Relaxed structures: I41/amd HfSiO4(101) on P-4m2 InGaSb2(100) [zincblende (110)]

2 cells of HfSiO4(101) on 2 of InGaSb2(100), with [010] along [001]; the film is strained by +0.3% and −2.6% in the plane and +0.7% along its normal. The learned potential PET-MAD placed the film on the substrate, for up to three pairs of terminations. DFT then relaxed up to 6 Å on each side of the interface, with the rest of the substrate held and the rest of the film rigid, and the same atoms of each slab alone.

The strained slab of I41/amd HfSiO4(101) alone (20 Hf, 80 O and 20 Si atoms), relaxed in r2SCAN+rVV10:
120
Lattice="0 6.3882 0 -8.8893 0 0 0 0 34.56" pbc="T T F"
O -8.605 0.222 6.86
O -4.155 0.894 6.864
O -4.16 3.416 6.86
O -8.599 4.088 6.864
Hf -8.318 2.154 7.092
Hf -3.873 5.349 7.092
O -1.473 2.157 7.395
O -5.918 5.352 7.395
Si -4.741 2.155 7.667
Si -0.296 5.349 7.667
O -6.398 2.152 7.758
O -1.954 5.346 7.757
Si -1.363 2.154 8.965
Si -5.808 5.349 8.965
O -8.6 2.152 9.112
O -4.155 5.347 9.112
O -4.546 2.158 9.333
O -0.101 5.353 9.333
O -6.487 0.155 9.798
O -2.049 0.961 9.793
O -2.042 3.349 9.799
O -6.494 4.155 9.793
Hf -6.724 2.155 10.095
Hf -2.279 5.349 10.095
Hf -3.339 2.157 11.145
Hf -7.784 5.352 11.145
O -3.619 0.154 11.508
O -8.053 0.969 11.503
O -8.063 3.348 11.508
O -3.609 4.163 11.503
O -5.515 2.157 11.761
O -1.071 5.351 11.761
O -1.527 2.137 12.278
Si -8.805 2.155 12.305
O -5.971 5.331 12.278
Si -4.36 5.349 12.305
Si -5.347 2.153 13.376
O -3.736 2.177 13.404
Si -0.902 5.347 13.376
O -8.181 5.371 13.404
O -8.605 2.154 13.91
O -4.161 5.348 13.91
O -1.609 0.144 14.214
O -6.066 0.96 14.198
O -6.054 3.338 14.214
O -1.621 4.154 14.198
Hf -1.933 2.152 14.514
Hf -6.377 5.346 14.514
Hf -7.354 2.156 15.609
Hf -2.909 5.35 15.609
O -7.659 0.152 15.929
O -3.238 0.969 15.904
O -3.215 3.347 15.929
O -7.683 4.163 15.904
O -0.68 2.147 16.213
O -5.125 5.341 16.213
O -5.55 2.137 16.72
Si -3.939 2.155 16.747
Si -8.384 5.349 16.747
O -1.106 5.331 16.72
O -7.759 2.177 17.846
Si -0.481 2.153 17.818
Si -4.926 5.347 17.818
O -3.315 5.371 17.846
O -3.74 2.154 18.352
O -8.184 5.348 18.352
O -1.2 0.96 18.64
O -5.644 4.154 18.64
O -5.633 0.144 18.656
O -1.188 3.338 18.656
Hf -5.956 2.152 18.956
Hf -1.511 5.346 18.956
Hf -2.488 2.156 20.051
Hf -6.932 5.35 20.051
O -7.262 0.969 20.346
O -2.817 4.163 20.346
O -2.793 0.152 20.371
O -7.238 3.347 20.371
O -4.703 2.147 20.655
O -0.259 5.341 20.655
O -0.684 2.137 21.162
Si -7.963 2.155 21.189
O -5.129 5.331 21.162
Si -3.518 5.349 21.189
Si -4.504 2.153 22.26
O -2.893 2.177 22.288
Si -0.06 5.347 22.26
O -7.338 5.371 22.288
O -7.763 2.154 22.794
O -3.318 5.348 22.794
O -0.806 0.147 23.058
O -5.238 0.96 23.058
O -5.25 3.341 23.058
O -0.793 4.154 23.058
Hf -1.07 2.151 23.424
Hf -5.515 5.345 23.424
Hf -6.579 2.153 24.475
Hf -2.135 5.347 24.475
O -6.793 0.151 24.779
O -2.361 0.962 24.772
O -2.349 3.345 24.779
O -6.805 4.156 24.772
O -8.74 2.148 25.222
O -4.295 5.342 25.222
O -4.694 2.16 25.449
O -0.25 5.354 25.449
Si -3.042 2.154 25.606
Si -7.487 5.349 25.606
O -6.902 2.157 26.81
O -2.458 5.351 26.81
Si -8.56 2.155 26.896
Si -4.115 5.349 26.896
O -2.936 2.154 27.176
O -7.381 5.348 27.176
Hf -4.98 2.156 27.467
Hf -0.536 5.351 27.467
O -4.704 0.223 27.683
O -0.258 0.895 27.692
O -0.259 3.417 27.683
O -4.702 4.089 27.692

The interface (10 Ga, 20 Hf, 10 In, 80 O, 20 Sb and 20 Si atoms), relaxed in r2SCAN+rVV10:
160
Lattice="0 6.3882 0 -8.8893 0 0 0 0 57.6" pbc="T T F"
Sb -6.674 4.46 7.078
Sb -2.229 4.46 7.078
In -4.452 5.939 7.828
In -0.007 5.939 7.828
Sb -8.886 1.752 9.52
Sb -4.441 1.752 9.52
Ga -6.662 3.246 9.46
Ga -2.217 3.246 9.46
In -4.445 0 11.737
In 0 0 11.737
Sb -6.667 4.681 11.737
Sb -2.222 4.681 11.737
Sb -4.445 1.708 13.96
Sb 0 1.708 13.96
Ga -6.667 3.194 13.96
Ga -2.222 3.194 13.96
In -4.445 0 16.182
In 0 0 16.182
Sb -6.667 4.681 16.182
Sb -2.222 4.681 16.182
Sb -4.445 1.708 18.404
Sb 0 1.708 18.404
Ga -6.667 3.194 18.404
Ga -2.222 3.194 18.404
In -4.445 0 20.627
In 0 0 20.627
Sb -6.667 4.681 20.627
Sb -2.222 4.681 20.627
Sb -4.462 1.755 22.801
Ga -2.186 3.152 22.791
Sb -8.853 1.66 22.909
Ga -6.68 3.245 22.915
Sb -2.308 4.762 24.908
In -4.5 0.14 25.059
In -8.86 6.303 25.157
Sb -6.589 4.657 25.252
Ga -2.25 2.782 26.587
Sb -0.007 1.635 27.399
Ga -6.52 2.901 27.402
Sb -4.318 1.394 27.559
O -6.508 3.65 29.389
O -1.973 4.354 29.729
O -6.437 1.196 29.806
Hf -1.676 2.4 29.822
O -1.996 0.48 29.921
Hf -6.12 5.662 29.865
O -3.761 2.483 30.237
O -8.136 5.568 30.202
Si -7.044 2.505 30.505
O -8.675 2.508 30.643
O -4.25 5.542 30.634
Si -2.588 5.558 30.582
Si -3.599 2.43 31.805
Si -8.062 5.633 31.784
O -1.966 2.439 31.939
O -6.41 5.595 31.902
O -6.764 2.58 32.126
O -2.399 5.564 32.234
O -8.727 0.464 32.593
O -4.317 1.227 32.608
O -8.766 4.466 32.635
O -4.282 3.611 32.671
Hf -0.133 2.462 32.916
Hf -4.554 5.614 32.939
Hf -5.595 2.443 33.974
Hf -1.161 5.641 33.986
O -5.902 0.439 34.323
O -1.431 1.257 34.332
O -5.876 4.448 34.34
O -1.439 3.639 34.353
O -7.782 2.443 34.588
O -3.345 5.646 34.605
O -3.795 2.423 35.112
Si -2.183 2.441 35.139
O -8.239 5.617 35.112
Si -6.628 5.635 35.139
Si -7.615 2.438 36.21
O -6.004 2.463 36.238
Si -3.17 5.633 36.21
O -1.559 5.657 36.238
O -1.984 2.44 36.744
O -6.429 5.635 36.744
O -3.877 0.43 37.048
O -8.333 1.246 37.032
O -8.322 3.624 37.048
O -3.889 4.441 37.032
Hf -4.2 2.438 37.348
Hf -8.645 5.632 37.348
Hf -0.732 2.442 38.443
Hf -5.177 5.636 38.443
O -5.506 1.255 38.738
O -1.061 4.449 38.738
O -1.038 0.439 38.763
O -5.482 3.633 38.763
O -2.948 2.432 39.047
O -7.392 5.627 39.047
O -7.818 2.423 39.554
Si -6.207 2.441 39.581
O -3.373 5.617 39.554
Si -1.762 5.635 39.581
Si -2.749 2.438 40.652
O -1.138 2.463 40.68
Si -7.193 5.633 40.652
O -5.582 5.657 40.68
O -6.008 2.44 41.186
O -1.563 5.635 41.186
O -7.901 0.43 41.49
O -3.467 1.246 41.474
O -3.456 3.624 41.49
O -7.912 4.441 41.474
Hf -8.224 2.438 41.79
Hf -3.779 5.632 41.79
Hf -4.755 2.442 42.885
Hf -0.311 5.636 42.885
O -5.061 0.439 43.205
O -0.64 1.255 43.18
O -0.617 3.633 43.205
O -5.085 4.449 43.18
O -6.971 2.432 43.489
O -2.527 5.627 43.489
O -2.952 2.423 43.996
Si -1.341 2.441 44.023
O -7.397 5.617 43.996
Si -5.786 5.635 44.023
Si -6.772 2.438 45.094
O -5.161 2.463 45.122
Si -2.328 5.633 45.094
O -0.717 5.657 45.122
O -1.142 2.44 45.628
O -5.586 5.635 45.628
O -3.074 0.433 45.892
O -7.505 1.246 45.892
O -7.518 3.627 45.892
O -3.061 4.44 45.892
Hf -3.338 2.437 46.258
Hf -7.782 5.631 46.258
Hf -8.847 2.439 47.309
Hf -4.402 5.633 47.309
O -0.172 0.437 47.613
O -4.628 1.248 47.605
O -4.616 3.631 47.613
O -0.184 4.442 47.605
O -2.118 2.434 48.056
O -6.563 5.628 48.056
O -6.962 2.446 48.283
O -2.518 5.64 48.283
Si -5.31 2.441 48.44
Si -0.865 5.635 48.44
O -0.281 2.443 49.644
O -4.726 5.637 49.644
Si -1.938 2.441 49.729
Si -6.383 5.635 49.729
O -5.204 2.44 50.01
O -0.759 5.634 50.01
Hf -7.248 2.442 50.301
Hf -2.804 5.637 50.301
O -6.972 0.509 50.516
O -2.525 1.181 50.525
O -2.527 3.703 50.516
O -6.97 4.375 50.525
